Relaxed structures from a DFT study of F on S's site in free-standing monolayer 1T-PtS2

They can include metastable forms and reference structures, such as a clean host or a free molecule. Learned potentials proposed many of the starting structures, and made any amorphous part.

A slab (FPt25S49, charge -2, net moment 1 μB), relaxed in rev-vdW-DF2:
75
Lattice="17.756 0 0 -8.878 15.3771 0 0 0 18" pbc="T T F"
S 3.75 4.201 7.538
S 14.025 4.186 7.558
S 1.781 7.17 7.648
S 5.294 1.02 7.718
S 8.874 1.037 7.704
S 12.452 1.019 7.717
S -0.004 4.036 7.73
S 7.13 4.105 7.686
S 10.624 4.105 7.688
S -1.788 7.171 7.65
S 5.356 7.2 7.665
S 8.877 7.187 7.692
S 12.397 7.199 7.669
S -3.57 10.259 7.684
S -0.004 10.254 7.659
S 3.564 10.258 7.682
S 7.112 10.26 7.701
S 10.64 10.261 7.704
S -5.345 13.331 7.741
S -1.788 13.33 7.687
S 1.779 13.33 7.685
S 5.337 13.33 7.739
S 1.7 1.001 7.836
S 16.042 0.998 7.831
S 8.876 13.381 7.782
Pt 7.093 0.002 8.941
Pt 10.654 0.001 8.941
Pt -1.774 3.08 8.924
Pt 1.762 3.08 8.927
Pt 5.32 3.082 8.927
Pt 12.43 3.08 8.931
Pt -0.003 6.136 8.89
Pt 3.555 6.145 8.889
Pt 14.197 6.143 8.894
Pt 7.102 6.153 8.93
Pt 10.65 6.152 8.933
Pt -1.779 9.219 8.903
Pt 1.773 9.219 8.901
Pt 5.327 9.233 8.938
Pt 12.424 9.232 8.94
Pt -3.553 12.302 8.949
Pt -0.004 12.3 8.92
Pt 3.545 12.3 8.947
Pt 3.534 0.004 9.001
Pt 14.211 0.001 9
Pt 8.876 3.073 8.961
Pt 8.876 9.229 8.953
Pt 7.096 12.298 8.986
Pt 10.653 12.299 8.988
Pt 8.87 15.301 9.095
S -1.782 5.115 10.117
S 1.781 5.115 10.112
S -0.002 8.201 10.137
S 7.083 2.036 10.207
S 10.668 2.034 10.208
S 3.526 2.094 10.176
S 14.223 2.088 10.181
S 5.318 5.132 10.153
S 8.875 5.126 10.187
S 12.433 5.131 10.159
S -3.539 8.193 10.161
S 3.533 8.194 10.158
S 7.093 8.2 10.184
S 10.657 8.2 10.187
S -5.31 11.271 10.213
S -1.768 11.265 10.166
S 1.761 11.264 10.165
S 5.302 11.272 10.211
S 8.873 11.265 10.223
S -3.532 14.345 10.206
S -0.004 14.345 10.174
S 3.522 14.343 10.206
S -7.063 14.313 10.294
S 7.05 14.309 10.294
F -0.031 1.435 10.462
